Relaxed point defects in ZnCdHg2S4 (P2)

Each is one defect in a periodic cell, named by the atoms that it adds and removes. Nearby atoms may have rearranged, and its site needn't be the most stable one. Unless it was free, the lattice is the bulk crystal's, which may come from another functional.

One Zn vacancy (Cd16Hg32S64Zn15), relaxed in r2SCAN:
127
Lattice="-0.0019 0 11.5724 -11.5245 0 -5.7863 0 -23.0963 0" pbc="T T T"
Zn -11.468 -21.747 -5.714
Hg -11.415 -16.157 -5.724
S -10.03 -20.368 -4.601
S -10.14 -8.485 -4.333
S -10.22 -14.411 -4.25
S -10.071 -2.688 -4.172
Cd -8.71 -21.728 -2.989
Hg -11.518 -19.3 -2.974
Cd -8.759 -16.057 -3.035
Hg -5.794 -13.005 -2.856
Hg -8.674 -9.983 -2.879
Hg -11.511 -6.844 -2.902
Zn -8.643 -4.053 -2.899
Zn -5.775 -1.367 -2.898
Hg -5.488 -19.429 -2.64
S -7.218 -2.699 -1.613
S -9.962 -17.689 -1.48
S -7.206 -14.705 -1.533
S -7.165 -8.459 -1.477
S -9.962 -5.392 -1.499
S -4.214 -5.393 -1.502
S -10.263 0.002 -1.454
S -4.52 -23.093 -1.441
S -4.237 -17.623 -1.366
S -4.252 -11.586 -1.44
S -10.035 -11.542 -1.358
S -7.283 -20.409 -1.247
Hg -11.42 -16.186 -0.091
Hg -5.751 -10.053 -0.073
Zn -11.517 -21.742 -0.033
Zn -5.773 -21.742 0.033
Zn -8.645 -18.895 0
Zn -2.862 -18.914 0.02
Hg -8.645 -13.262 0
Hg -2.797 -13.223 -0.042
Hg -8.645 -7.024 0
Hg -2.881 -7.011 -0.008
Cd -11.518 -4.05 0.002
Cd -5.772 -4.05 -0.001
Cd 0 -4.032 0.004
Cd -8.645 -1.327 0
Cd -2.89 -1.347 0.004
Hg -5.87 -16.186 0.091
S -10.006 -20.409 1.248
S -4.264 -20.38 1.229
S -1.511 -17.64 1.398
S -4.335 -14.625 1.435
S -7.254 -11.542 1.358
S -1.543 -11.504 1.421
S -4.401 -8.456 1.43
S -7.328 -17.689 1.48
S -10.084 -14.705 1.533
S -10.124 -8.459 1.478
S -7.327 -5.392 1.5
S -1.553 -5.396 1.495
S -7.027 0.002 1.455
S -1.279 -0.013 1.451
S -10.071 -2.699 1.613
S -4.317 -2.711 1.614
Hg -5.618 -12.848 2.761
Cd -2.883 -21.757 2.893
Cd -2.883 -16.121 2.893
Hg -11.496 -13.005 2.857
Hg -8.616 -9.983 2.879
Hg -2.883 -9.856 2.893
Hg -5.779 -6.844 2.902
Zn -8.646 -4.053 2.9
Zn -2.883 -4.064 2.893
Zn -11.515 -1.367 2.899
Zn -5.758 -1.362 2.892
Zn -0.007 -1.362 2.895
Cd -8.579 -21.728 2.989
Hg -5.771 -19.3 2.975
Cd -8.53 -16.057 3.035
Hg -0.148 -12.848 3.026
S -7.07 -14.411 4.25
S -7.218 -2.688 4.172
S -1.448 -2.711 4.173
S -10.28 -23.093 4.333
S -10.033 -11.548 4.33
S -7.15 -8.485 4.333
S -9.969 -5.39 4.301
S -4.212 -5.396 4.292
S -4.486 -0.013 4.336
S -4.254 -17.64 4.389
S -1.43 -14.625 4.351
S -4.222 -11.504 4.366
S -1.364 -8.456 4.356
S -7.259 -20.368 4.602
S -1.501 -20.38 4.557
S -9.368 -17.49 5.028
Zn -5.822 -21.747 5.714
Hg -5.875 -16.157 5.724
Zn -2.903 -18.914 5.767
Hg -8.646 -13.215 5.786
Hg -2.968 -13.223 5.829
Hg -11.511 -10.09 5.768
Hg -5.781 -10.09 5.804
Hg -8.646 -7.034 5.786
Hg -2.884 -7.011 5.794
Cd -5.766 -4.032 5.783
Cd -8.646 -1.313 5.786
Cd -2.875 -1.347 5.783
Hg -0.014 -10.053 5.86
S -7.923 -17.49 6.544
S -4.285 -20.402 7.018
S -7.012 -23.093 7.24
S -1.245 -23.093 7.228
S -1.528 -17.623 7.152
S -1.513 -11.586 7.227
S -7.258 -11.548 7.243
S -4.37 -8.476 7.237
S -4.433 -14.689 7.275
S -7.322 -5.39 7.271
S -1.551 -5.393 7.289
S -4.308 -2.696 7.403
Hg -0.277 -19.429 8.427
Cd -2.883 -21.818 8.68
Cd -2.883 -16.109 8.68
Hg -2.883 -9.958 8.68
Hg -5.762 -6.845 8.659
Hg -0.005 -6.845 8.7
Zn -2.883 -4.059 8.68
S -1.459 -2.696 9.956
S -1.334 -14.689 10.085
S -1.397 -8.476 10.122
S -1.482 -20.402 10.341
